Relaxed surfaces of Cu2ZnSiSe2S2 (C2)

Miller indices refer to the conventional cell with roughly a = 11.9 Å, b = 5.5 Å, c = 5.5 Å, beta = 116.8°. A slab's termination, or an adsorbate's site, needn't be the most stable one. Unless it was free, the lattice is the bulk crystal's, which may come from another functional.

A (100) slab (4 Cu, 4 S, 4 Se, 2 Si and 2 Zn atoms), relaxed in r2SCAN:
16
Lattice="5.3625 0 0 0 5.3731 0 0 0 24.93" pbc="T T F"
Cu 0.039 2.668 8.131
Se 3.974 4.358 8.303
S 1.42 1.117 8.462
Zn 2.647 2.756 9.718
Si 0.065 0.06 9.767
S 1.234 4.145 11.064
Se 4.113 1.346 11.154
Cu 2.651 5.278 12.418
Cu 5.333 2.935 12.512
Se 1.432 1.493 13.776
S 3.915 4.068 13.866
Zn 5.329 0.084 15.212
Si 2.746 2.78 15.163
S 4.101 1.723 16.468
Se 1.293 3.855 16.627
Cu 2.72 0.172 16.799

A (100) slab with CO added as an adsorbate (1 C, 8 Cu, 1 O, 8 S, 8 Se, 4 Si and 4 Zn atoms), relaxed in r2SCAN with the first 18 atoms held:
34
Lattice="5.3625 5.3731 0 -5.3625 5.3731 0 0 0 24.93" pbc="T T F"
Cu 0.039 2.668 6.881
Cu 0.039 8.041 6.881
Se -1.389 4.358 7.053
Se 3.974 4.358 7.053
S -3.942 6.49 7.212
S 1.42 6.49 7.212
Zn -2.715 2.756 8.468
Zn 2.647 2.756 8.468
Si -5.298 5.433 8.517
Si 0.065 5.433 8.517
S -4.129 4.145 9.814
S 1.234 4.145 9.814
Se -1.249 1.346 9.904
Se -1.249 6.719 9.904
Cu -2.711 5.278 11.168
Cu 2.651 5.278 11.168
Cu -0.03 2.935 11.262
Cu -0.03 8.308 11.262
Se 1.411 1.481 12.511
Se 1.445 6.891 12.549
S 3.907 4.047 12.625
S -1.43 4.085 12.602
Si -2.6 2.834 13.915
Zn -0.037 5.46 13.944
Si -2.626 8.113 13.902
Zn -0.047 0.084 13.952
S -1.262 1.742 15.218
S -1.372 6.953 15.189
Se 1.304 3.856 15.362
Se 1.351 9.324 15.356
Cu 2.73 5.549 15.521
Cu -3.056 5.906 16.241
C -3.781 6.562 17.77
O 1.135 1.572 18.74

A (100) slab (8 Cu, 8 S, 8 Se, 4 Si and 4 Zn atoms), relaxed in r2SCAN with the first 18 atoms held:
32
Lattice="5.3625 5.3731 0 -5.3625 5.3731 0 0 0 24.93" pbc="T T F"
Cu 0.039 2.668 6.881
Cu 0.039 8.041 6.881
Se -1.389 4.358 7.053
Se 3.974 4.358 7.053
S -3.942 6.49 7.212
S 1.42 6.49 7.212
Zn -2.715 2.756 8.468
Zn 2.647 2.756 8.468
Si -5.298 5.433 8.517
Si 0.065 5.433 8.517
S -4.129 4.145 9.814
S 1.234 4.145 9.814
Se -1.249 1.346 9.904
Se -1.249 6.719 9.904
Cu -2.711 5.278 11.168
Cu 2.651 5.278 11.168
Cu -0.03 2.935 11.262
Cu -0.03 8.308 11.262
Se 1.433 1.496 12.526
Se 1.433 6.869 12.527
S -1.447 4.072 12.616
S 3.917 4.071 12.616
Si -2.615 2.785 13.913
Si 2.746 2.786 13.913
Zn -0.031 0.088 13.962
Zn -0.031 5.461 13.963
S -1.259 1.727 15.217
S -1.263 7.097 15.217
Se 1.295 3.859 15.379
Se 1.292 9.23 15.378
Cu 2.721 5.55 15.55
Cu -2.649 5.552 15.557

A (100) slab (8 Cu, 8 S, 8 Se, 4 Si and 4 Zn atoms), relaxed in HSE06+D4 with the first 18 atoms held:
32
Lattice="5.3625 5.3731 0 -5.3625 5.3731 0 0 0 24.93" pbc="T T F"
Cu 0.039 2.668 6.881
Cu 0.039 8.041 6.881
Se -1.389 4.358 7.053
Se 3.974 4.358 7.053
S -3.942 6.49 7.212
S 1.42 6.49 7.212
Zn -2.715 2.756 8.468
Zn 2.647 2.756 8.468
Si -5.298 5.433 8.517
Si 0.065 5.433 8.517
S -4.129 4.145 9.814
S 1.234 4.145 9.814
Se -1.249 1.346 9.904
Se -1.249 6.719 9.904
Cu -2.711 5.278 11.168
Cu 2.651 5.278 11.168
Cu -0.03 2.935 11.262
Cu -0.03 8.308 11.262
Se 1.447 1.503 12.512
Se 1.447 6.876 12.512
S -1.453 4.069 12.62
S 3.91 4.069 12.62
Zn -0.019 0.087 13.922
Si -2.615 2.779 13.887
Si 2.748 2.779 13.887
Zn -0.019 5.46 13.922
S -1.259 1.726 15.169
S -1.259 7.099 15.169
Se 1.29 3.833 15.33
Se 1.29 9.207 15.33
Cu -2.643 5.535 15.543
Cu 2.72 5.535 15.543

A (100) slab with CO added as an adsorbate (1 C, 8 Cu, 1 O, 8 S, 8 Se, 4 Si and 4 Zn atoms), relaxed in HSE06+D4 with the first 18 atoms held:
34
Lattice="5.3625 5.3731 0 -5.3625 5.3731 0 0 0 24.93" pbc="T T F"
Cu 0.039 2.668 6.881
Cu 0.039 8.041 6.881
Se -1.389 4.358 7.053
Se 3.974 4.358 7.053
S -3.942 6.49 7.212
S 1.42 6.49 7.212
Zn -2.715 2.756 8.468
Zn 2.647 2.756 8.468
Si -5.298 5.433 8.517
Si 0.065 5.433 8.517
S -4.129 4.145 9.814
S 1.234 4.145 9.814
Se -1.249 1.346 9.904
Se -1.249 6.719 9.904
Cu -2.711 5.278 11.168
Cu 2.651 5.278 11.168
Cu -0.03 2.935 11.262
Cu -0.03 8.308 11.262
Se 1.429 1.494 12.498
Se 1.457 6.893 12.536
S 3.903 4.049 12.627
S -1.437 4.082 12.606
Zn -0.029 0.086 13.911
Si -2.6 2.826 13.888
Zn -0.035 5.465 13.911
Si -2.621 8.117 13.877
S -1.36 6.971 15.149
S -1.252 1.747 15.167
Se 1.305 3.843 15.317
Se 1.338 9.285 15.31
Cu 2.738 5.543 15.521
Cu -3.056 5.884 16.149
C -3.886 6.596 17.65
O 0.969 1.622 18.572
